Relaxed point defects in O2Sr2SeZn (R3m)

Each is one defect in a periodic cell, named by the atoms that it adds and removes. Nearby atoms may have rearranged, and its site needn't be the most stable one. Unless it was free, the lattice is the bulk crystal's, which may come from another functional.

Zn in place of one O atom (O15Se8Sr16Zn9, charge -1, atomic moments summing to 0.6 μB), relaxed in r2SCAN:
48
Lattice="-7.764 -6.7238 0 7.764 -6.7238 0 1.941 -5.6032 9.0224" pbc="T T T"
O -1.978 -10.026 0.067
O 1.931 -10.076 0.181
O 2.129 -3.503 0.383
Sr 2 -7.773 0.821
Sr -3.807 -4.476 0.804
Sr 0.011 -4.466 0.84
Sr 5.841 -7.914 0.864
Sr -1.963 -7.805 0.894
Sr 4.044 -4.635 0.994
Sr -5.622 -7.904 1.117
Sr -0.062 -11.017 1.16
O 3.944 -8.972 2.587
O -2.034 -5.55 2.63
O -0.028 -2.206 2.629
O 1.898 -12.437 2.716
O -1.901 -12.348 2.68
O -0.094 -9 2.66
O 1.98 -5.713 2.668
O -3.863 -8.872 2.79
Sr 1.972 -10.129 3.648
Sr -0.055 -6.729 3.656
Sr 1.949 -3.438 3.706
Sr 5.811 -10.068 3.754
Sr 3.877 -6.806 3.815
Sr -0.019 -13.489 3.859
Sr -1.974 -10.043 3.902
Sr -3.867 -6.674 3.911
Se 1.716 -8.001 5.612
Se 7.663 -11.248 5.839
Se 1.939 -14.554 6.04
Se -3.906 -11.333 5.958
Se -0.043 -11.258 6.066
Se 5.894 -7.948 6.118
Se 3.844 -11.061 6.186
Se -2.112 -7.909 6.156
Zn -0.054 -8.939 6.997
Zn -2.011 -12.429 7.108
Zn 5.803 -12.35 7.052
Zn 1.926 -12.302 7.119
Zn 0.168 -15.852 7.222
Zn 3.381 -16.05 7.407
Zn 4.023 -8.768 7.515
Zn 1.707 -18.07 7.608
Zn 2.517 -6.854 7.578
O 5.93 -12.362 8.941
O 0.056 -8.948 8.889
O -1.954 -12.321 8.987
O 1.93 -12.326 9.01

Zn in place of one O atom (O15Se8Sr16Zn9, charge -3, atomic moments summing to 0.5 μB), loosely relaxed in r2SCAN:
48
Lattice="-7.764 -6.7238 0 7.764 -6.7238 0 1.941 -5.6032 9.0224" pbc="T T T"
O 1.908 -10.143 0.104
O -1.962 -9.894 0.237
Sr 0.031 -4.412 0.746
Sr 1.903 -7.85 0.796
Sr -3.812 -4.408 0.763
O 2.236 -3.466 0.755
Sr 5.763 -7.955 0.9
Sr -2.044 -7.685 0.873
Sr 4.158 -4.764 0.86
Sr -5.653 -7.785 1.131
Sr -0.047 -11.059 1.229
O 3.95 -9.017 2.595
O 7.681 -8.888 2.617
O 2.011 -5.825 2.608
O -2.048 -5.499 2.578
O -1.937 -12.371 2.697
O 1.849 -12.411 2.729
O 0.02 -8.995 2.652
O -3.799 -8.663 2.79
Sr 2.03 -3.447 3.461
Sr -0.041 -6.713 3.597
Sr 1.988 -10.12 3.714
Sr 5.829 -10.068 3.8
Sr -1.964 -9.975 3.794
Sr 3.873 -6.808 3.841
Sr -0.045 -13.498 3.925
Sr -3.864 -6.591 3.962
Se 1.731 -7.929 5.564
Se 7.728 -11.258 5.728
Se -3.825 -11.261 5.791
Se 1.985 -14.539 5.985
Se -0.03 -11.226 6.043
Se -2.03 -7.874 6.002
Se 5.96 -7.995 6.215
Se 3.888 -11.017 6.251
Zn -0.028 -8.885 6.927
Zn -2.065 -12.428 7.034
Zn 5.891 -12.386 6.987
Zn 1.954 -12.326 7.061
Zn 3.032 -16.434 7.515
Zn 0.491 -15.978 7.464
Zn 2.476 -6.895 7.601
Zn 4.037 -8.67 7.759
Zn 9.108 -11.573 7.859
O 0.053 -8.935 8.825
O 5.814 -12.511 8.883
O -2.016 -12.239 8.922
O 1.898 -12.286 8.967

Zn in place of one O atom (O15Se8Sr16Zn9, charge -5, atomic moments summing to 0.4 μB), loosely relaxed in r2SCAN:
48
Lattice="-7.764 -6.7238 0 7.764 -6.7238 0 1.941 -5.6032 9.0224" pbc="T T T"
O 1.967 -10.105 0.082
O -1.93 -10.002 0.068
Sr 0.165 -4.445 0.522
O 2.319 -3.345 0.587
Sr 1.969 -7.83 0.823
Sr 5.814 -7.965 0.889
Sr -2.097 -7.79 0.886
Sr 4.134 -4.667 0.912
Sr -3.876 -4.552 0.905
Sr -5.807 -7.751 1.016
Sr -0.017 -11.012 1.212
O -1.832 -3.525 1.187
O 1.95 -5.681 2.478
O -0.031 -8.965 2.597
O 3.762 -8.877 2.597
O 1.926 -12.313 2.695
O -1.929 -12.193 2.72
O 7.922 -8.722 2.732
O -2.189 -5.844 2.723
O -3.782 -8.803 2.775
Sr 5.829 -10.086 3.505
Sr -0.081 -6.679 3.549
Sr 2.009 -3.388 3.481
Sr 1.997 -10.058 3.748
Sr 3.885 -6.713 3.733
Sr -0.038 -13.395 3.886
Sr -1.92 -9.936 3.872
Sr -3.944 -6.71 3.973
Se 1.791 -7.764 5.322
Se -3.849 -11.2 5.784
Se 7.644 -11.171 5.753
Se 1.881 -14.551 5.995
Se 5.807 -7.918 5.983
Se -2.012 -7.846 6.027
Se -0.023 -11.138 6.089
Se 3.856 -11.078 6.189
Zn -2.057 -12.416 6.951
Zn 5.872 -12.36 6.985
Zn 1.913 -12.355 7.063
Zn 0.075 -8.662 7.104
Zn 0.676 -16.249 7.429
Zn 3.143 -16.355 7.481
Zn 3.996 -8.635 7.582
Zn 2.005 -7.402 7.673
Zn 1.749 -5.07 7.851
O -2.026 -12.304 8.849
O 5.871 -12.404 8.89
O 1.873 -12.397 8.967

Zn in place of one Se atom (O16Se7Sr16Zn9, charge +2), loosely relaxed in r2SCAN:
48
Lattice="-7.764 -6.7238 0 7.764 -6.7238 0 1.941 -5.6032 9.0224" pbc="T T T"
Sr 3.878 -4.652 0.749
Sr 0.154 -11.124 0.765
Sr -5.787 -7.894 0.841
Sr -0.135 -4.4 0.775
Sr -1.992 -7.895 0.86
Sr 1.809 -7.754 0.995
Sr 5.953 -7.753 1.006
Sr -3.888 -4.581 1.053
O -1.942 -12.379 2.626
O 0.023 -8.95 2.648
O 1.947 -5.672 2.634
O -0.029 -2.236 2.611
O 1.972 -12.29 2.665
O 3.888 -8.954 2.741
O -3.865 -8.939 2.675
O -1.962 -5.566 2.687
Sr -1.942 -10.141 3.644
Sr 0.027 -13.435 3.747
Sr -0.013 -6.692 3.737
Sr 1.947 -3.386 3.654
Sr 1.965 -10.065 3.801
Sr 5.819 -10.058 3.812
Sr -3.888 -6.725 3.77
Sr 3.906 -6.735 3.798
Se 1.939 -14.573 6.047
Se -3.877 -11.167 6.01
Se -0.031 -11.183 6.019
Se 7.781 -11.231 6.032
Se 3.873 -11.239 6.077
Se 1.921 -7.83 6.082
Se 5.836 -7.83 6.091
Zn 5.836 -12.356 6.919
Zn -0.021 -8.96 6.938
Zn -3.866 -8.947 6.93
Zn -0.02 -15.705 7.131
Zn -1.962 -12.284 7.124
Zn 1.919 -12.334 7.136
Zn 3.914 -8.97 7.124
Zn 1.954 -5.585 7.135
Zn 5.825 -14.561 7.997
O 4.18 -15.507 8.837
O 5.829 -12.671 8.834
O -0.3 -8.785 8.845
O 0.018 -15.773 9.007
O -5.752 -12.267 9.002
O -1.947 -12.31 8.99
O 1.863 -12.275 9.003
O 3.873 -9.041 9.001

Zn in place of one Se atom (O16Se7Sr16Zn9, charge +4), loosely relaxed in r2SCAN:
48
Lattice="-7.764 -6.7238 0 7.764 -6.7238 0 1.941 -5.6032 9.0224" pbc="T T T"
Sr -5.801 -7.916 0.803
Sr -1.979 -7.913 0.838
Sr 0.09 -11.166 0.873
Sr 3.867 -4.517 0.867
Sr -0.061 -4.412 0.893
Sr 1.718 -7.708 1.004
Sr 6.054 -7.708 1.021
Sr -3.871 -4.689 1.047
O -1.89 -12.368 2.581
O 1.989 -12.29 2.639
O -3.872 -9.011 2.634
O 0.02 -8.928 2.63
O 3.882 -8.937 2.604
O 1.896 -5.633 2.583
O -0.021 -2.238 2.592
O -2 -5.591 2.692
Sr -1.926 -10.161 3.615
Sr 1.974 -10.047 3.739
Sr -3.932 -6.757 3.716
Sr -0.012 -6.671 3.709
Sr 3.902 -6.744 3.715
Sr 1.944 -3.374 3.698
Sr 0.052 -13.447 3.75
Sr 5.792 -10.048 3.761
Se 1.933 -14.547 6.049
Se 3.847 -11.266 6.025
Se -3.839 -11.197 5.966
Se -0.051 -11.183 5.993
Se 7.795 -11.246 6.006
Se 1.936 -7.804 6.014
Se 5.826 -7.846 6.044
Zn 3.558 -15.897 7.059
Zn -0.042 -15.703 7.122
Zn -1.951 -12.338 7.122
Zn 1.896 -12.302 7.148
Zn 5.828 -11.918 7.075
Zn 0.347 -9.157 7.066
Zn 3.916 -8.967 7.091
Zn 1.97 -5.582 7.12
Zn 5.834 -14.546 8.465
O 4.203 -15.495 8.77
O 5.827 -12.669 8.795
O -0.303 -8.766 8.779
O 0.023 -15.791 8.988
O -1.945 -12.362 8.977
O -5.718 -12.239 8.973
O 1.828 -12.228 9.002
O 3.859 -9.06 8.955

Zn in place of one Se atom (O16Se7Sr16Zn9, charge -2), loosely relaxed in r2SCAN:
48
Lattice="-7.764 -6.7238 0 7.764 -6.7238 0 1.941 -5.6032 9.0224" pbc="T T T"
O 1.957 -10.168 0.034
O 3.921 -6.643 0.092
O -1.981 -3.274 0.291
Sr -1.92 -7.853 0.846
Sr 1.968 -7.884 0.802
Sr -0.023 -4.48 0.817
Sr 3.83 -4.386 0.792
Sr 0.006 -11.206 0.883
Sr -5.879 -7.846 0.853
Sr 5.871 -7.713 1.047
Sr -3.896 -4.532 1.028
O -3.922 -9.016 2.555
O 0.008 -8.982 2.614
O -1.946 -5.579 2.582
O 1.937 -5.542 2.648
O 1.908 -12.307 2.685
O 0.05 -2.168 2.736
O -1.891 -12.392 2.755
O 3.834 -8.964 2.785
Sr -1.956 -10.094 3.749
Sr 5.84 -10.089 3.741
Sr -3.877 -6.749 3.667
Sr -0.014 -6.692 3.683
Sr -5.802 -10.068 3.792
Sr 1.912 -10.078 3.84
Sr 3.833 -6.715 3.777
Sr 0.06 -13.425 3.921
Zn -2.007 -7.779 5.754
Se -3.916 -11.353 6.047
Se 7.797 -11.115 6.006
Se 2.144 -14.586 6.113
Se -0.011 -11.188 6.115
Se 3.965 -11.242 6.054
Se 1.709 -7.918 6.085
Se 5.811 -7.877 6.073
Zn 3.756 -8.996 7.016
Zn 0.125 -15.654 7.069
Zn -1.912 -12.334 7.126
Zn 1.968 -12.306 7.065
Zn 1.864 -5.675 7.069
Zn 6.174 -12.669 7.266
Zn -3.26 -9.228 7.252
Zn -0.751 -8.514 7.602
O 3.812 -8.92 8.907
O 0.025 -15.671 8.956
O -1.958 -12.342 9.021
O 1.959 -12.331 8.971
O 1.92 -5.584 8.955

Zn in place of one Se atom (O16Se7Sr16Zn9, charge -4), loosely relaxed in r2SCAN:
48
Lattice="-7.764 -6.7238 0 7.764 -6.7238 0 1.941 -5.6032 9.0224" pbc="T T T"
O 1.887 -10.165 0.255
O 3.877 -6.653 0.318
O -1.869 -3.394 0.277
Sr 3.837 -4.366 0.838
Sr -0.082 -11.258 0.859
Sr 1.88 -7.874 0.9
Sr -5.836 -7.816 0.884
Sr -1.929 -7.826 0.878
Sr 5.88 -7.822 0.933
Sr -3.866 -4.555 0.948
Sr 0.077 -4.525 0.863
O -3.911 -9.005 2.583
O -0.024 -8.933 2.612
O -1.966 -5.619 2.611
O 1.948 -12.404 2.675
O -1.822 -12.301 2.671
O 3.89 -8.986 2.746
O 1.878 -5.506 2.658
O 0.048 -2.198 2.7
Sr 3.889 -6.672 3.646
Sr 1.928 -10.099 3.73
Sr 5.838 -10.106 3.736
Sr -5.812 -10.064 3.841
Sr -1.922 -10.054 3.849
Sr -3.843 -6.766 3.838
Sr -0.052 -6.732 3.824
Sr 0.045 -13.436 3.856
Zn -1.932 -7.839 5.834
Se 1.996 -7.842 5.866
Se 1.937 -14.599 6.036
Se -3.916 -11.288 5.992
Se 0.054 -11.23 6.043
Se 3.871 -11.141 5.982
Se 7.735 -11.141 6.035
Se 5.8 -7.828 6.011
Zn 0.019 -15.658 7.043
Zn 2 -12.362 7.031
Zn -1.935 -12.249 7.049
Zn 3.81 -8.943 7.009
Zn 1.881 -5.668 7.004
Zn 4.434 -15.434 7.448
Zn 5.825 -12.962 7.501
Zn -0.527 -8.654 7.473
O -0.016 -15.642 8.947
O -1.941 -12.363 8.949
O 1.939 -12.342 8.94
O 3.853 -8.897 8.908
O 1.951 -5.629 8.91

Zn in place of one Se atom (O16Se7Sr16Zn9, charge +3, atomic moments summing to 0.5 μB), loosely relaxed in r2SCAN:
48
Lattice="-7.764 -6.7238 0 7.764 -6.7238 0 1.941 -5.6032 9.0224" pbc="T T T"
O -0.074 -6.665 -0.001
Sr 0.118 -11.154 0.826
Sr -5.792 -7.897 0.83
Sr 3.872 -4.579 0.823
Sr -0.104 -4.414 0.837
Sr -1.989 -7.895 0.851
Sr 1.8 -7.744 1.014
Sr 5.97 -7.741 1.011
Sr -3.878 -4.606 1.048
O -1.929 -12.373 2.605
O 0.016 -8.943 2.634
O 1.927 -5.646 2.608
O -0.035 -2.244 2.597
O 1.988 -12.287 2.652
O -3.863 -8.982 2.652
O 3.889 -8.95 2.708
O -1.981 -5.578 2.691
Sr -1.932 -10.152 3.64
Sr 0.038 -13.438 3.726
Sr -3.906 -6.746 3.74
Sr -0.009 -6.684 3.714
Sr 1.947 -3.376 3.667
Sr 1.958 -10.051 3.771
Sr 5.81 -10.062 3.799
Sr 3.894 -6.737 3.761
Se 1.921 -14.555 6.038
Se -3.861 -11.191 5.998
Se -0.02 -11.201 6.012
Se 3.853 -11.246 6.046
Se 7.798 -11.228 6.012
Se 1.941 -7.814 6.049
Se 5.828 -7.84 6.077
Zn 3.713 -15.778 6.995
Zn 5.833 -12.11 6.994
Zn 0.17 -9.063 6.999
Zn -0.031 -15.703 7.133
Zn -1.944 -12.306 7.13
Zn 3.913 -8.973 7.123
Zn 1.955 -5.588 7.135
Zn 1.925 -12.33 7.163
Zn 5.826 -14.555 8.094
O 4.199 -15.491 8.801
O 5.827 -12.686 8.798
O -0.314 -8.767 8.804
O 0.022 -15.777 9.003
O -5.752 -12.265 8.995
O -1.946 -12.319 8.991
O 3.863 -9.047 8.993

Zn in place of one Se atom (O16Se7Sr16Zn9, charge +1, atomic moments summing to 0.5 μB), loosely relaxed in r2SCAN:
48
Lattice="-7.764 -6.7238 0 7.764 -6.7238 0 1.941 -5.6032 9.0224" pbc="T T T"
Sr 0.173 -11.1 0.724
Sr 3.882 -4.619 0.737
Sr -0.167 -4.378 0.728
Sr -5.787 -7.861 0.868
Sr -1.986 -7.869 0.882
Sr 1.81 -7.733 0.999
Sr 5.947 -7.732 0.993
Sr -3.888 -4.554 1.035
O 0.012 -8.933 2.644
O -0.033 -2.244 2.608
O -1.948 -12.407 2.656
O 2.017 -12.309 2.671
O -3.85 -8.929 2.685
O 1.924 -5.679 2.662
O -1.972 -5.57 2.674
O 3.881 -9.002 2.755
Sr 0.052 -13.446 3.741
Sr -1.933 -10.155 3.678
Sr 1.955 -3.395 3.66
Sr 1.938 -10.073 3.808
Sr 5.828 -10.075 3.825
Sr 3.875 -6.767 3.79
Sr -0.037 -6.685 3.797
Sr -3.85 -6.731 3.852
Se -3.91 -11.284 6.001
Se 0.007 -11.293 6.017
Se 7.806 -11.149 6.039
Se 2.037 -14.612 6.072
Se 3.856 -11.157 6.085
Se 1.814 -7.867 6.101
Se 5.831 -7.844 6.1
Zn -3.631 -9.024 6.841
Zn 5.84 -12.398 6.862
Zn -0.249 -9.031 6.859
Zn 0.029 -15.67 7.124
Zn 1.969 -12.362 7.121
Zn -1.956 -12.299 7.122
Zn 3.852 -8.931 7.121
Zn 1.911 -5.619 7.123
Zn 5.821 -14.484 8.026
O 4.181 -15.486 8.814
O -0.308 -8.767 8.826
O 5.822 -12.577 8.884
O 0.033 -15.736 9.008
O -5.753 -12.256 8.998
O -1.945 -12.3 8.993
O 1.868 -12.267 8.993
O 3.86 -9.001 9.007

Zn in place of one Se atom (O16Se7Sr16Zn9, charge -1, atomic moments summing to 0.4 μB), loosely relaxed in r2SCAN:
48
Lattice="-7.764 -6.7238 0 7.764 -6.7238 0 1.941 -5.6032 9.0224" pbc="T T T"
O 1.976 -10.17 0.1
O -1.979 -3.394 0.133
Sr 1.98 -7.869 0.812
Sr 3.841 -4.403 0.823
Sr -0.022 -11.209 0.871
Sr -5.853 -7.817 0.903
Sr -1.928 -7.833 0.888
Sr 5.79 -7.807 0.852
Sr 0.019 -4.463 0.854
Sr -3.883 -4.548 1.085
O -3.869 -8.972 2.643
O -0.018 -8.973 2.642
O -1.901 -12.35 2.701
O 1.936 -12.343 2.727
O 3.855 -8.929 2.718
O -1.949 -5.553 2.651
O 1.969 -5.556 2.663
O 0.043 -2.219 2.701
Sr -0.005 -6.685 3.679
Sr 0.016 -13.471 3.826
Sr -5.781 -10.058 3.77
Sr -1.939 -10.083 3.779
Sr 1.91 -10.049 3.773
Sr 5.837 -10.046 3.751
Sr -3.848 -6.718 3.775
Sr 3.886 -6.707 3.765
Se 3.849 -11.097 6.034
Se 7.793 -11.095 6.018
Zn -1.902 -7.699 5.974
Se 2.217 -14.617 6.149
Se -3.911 -11.306 6.059
Se 0.032 -11.315 6.08
Se 1.622 -7.876 6.116
Se 5.821 -7.878 6.07
Zn 0.128 -15.633 7.099
Zn -1.953 -12.369 7.13
Zn 2.017 -12.364 7.127
Zn 5.828 -12.313 7.058
Zn 3.73 -8.883 7.065
Zn 1.866 -5.632 7.101
Zn -3.266 -9.215 7.333
Zn -0.582 -9.207 7.361
O 3.842 -8.885 8.943
O 0.012 -15.647 8.977
O -1.95 -12.322 9.013
O 1.968 -12.32 9.016
O 5.82 -12.234 8.967
O 1.92 -5.596 8.984

Zn in place of one Se atom (O16Se7Sr16Zn9, charge -3, atomic moments summing to 0.5 μB), loosely relaxed in r2SCAN:
48
Lattice="-7.764 -6.7238 0 7.764 -6.7238 0 1.941 -5.6032 9.0224" pbc="T T T"
O 1.919 -10.187 0.084
O 3.905 -6.639 0.146
O -1.93 -3.331 0.261
Sr 1.946 -7.9 0.796
Sr 3.827 -4.384 0.831
Sr -0.039 -11.222 0.881
Sr -5.85 -7.835 0.875
Sr -1.92 -7.842 0.864
Sr 0.021 -4.5 0.851
Sr 5.861 -7.768 0.995
Sr -3.882 -4.547 0.983
O -3.92 -9.001 2.589
O 0.01 -8.975 2.599
O -1.951 -5.593 2.611
O -1.872 -12.368 2.715
O 1.92 -12.336 2.68
O 3.857 -8.971 2.743
O 1.937 -5.51 2.659
O 0.042 -2.185 2.723
Sr 5.836 -10.092 3.748
Sr -0.009 -6.719 3.747
Sr 3.852 -6.707 3.746
Sr -5.808 -10.054 3.83
Sr -1.937 -10.079 3.804
Sr 1.921 -10.079 3.807
Sr -3.873 -6.749 3.775
Sr 0.052 -13.427 3.897
Zn -1.974 -7.804 5.781
Se -3.922 -11.307 6.041
Se 3.919 -11.194 6.038
Se 7.769 -11.134 6.027
Se 1.871 -7.875 5.991
Se 5.813 -7.857 6.047
Se 2.018 -14.581 6.098
Se 0.012 -11.187 6.091
Zn 3.782 -8.969 7.018
Zn 0.067 -15.664 7.071
Zn -1.925 -12.295 7.091
Zn 1.966 -12.314 7.055
Zn 1.871 -5.674 7.057
Zn 6.071 -12.769 7.314
Zn -3.314 -9.043 7.268
Zn -0.656 -8.594 7.523
O 3.832 -8.911 8.915
O -0.006 -15.662 8.966
O -1.945 -12.352 8.989
O 1.956 -12.332 8.964
O 1.928 -5.61 8.952
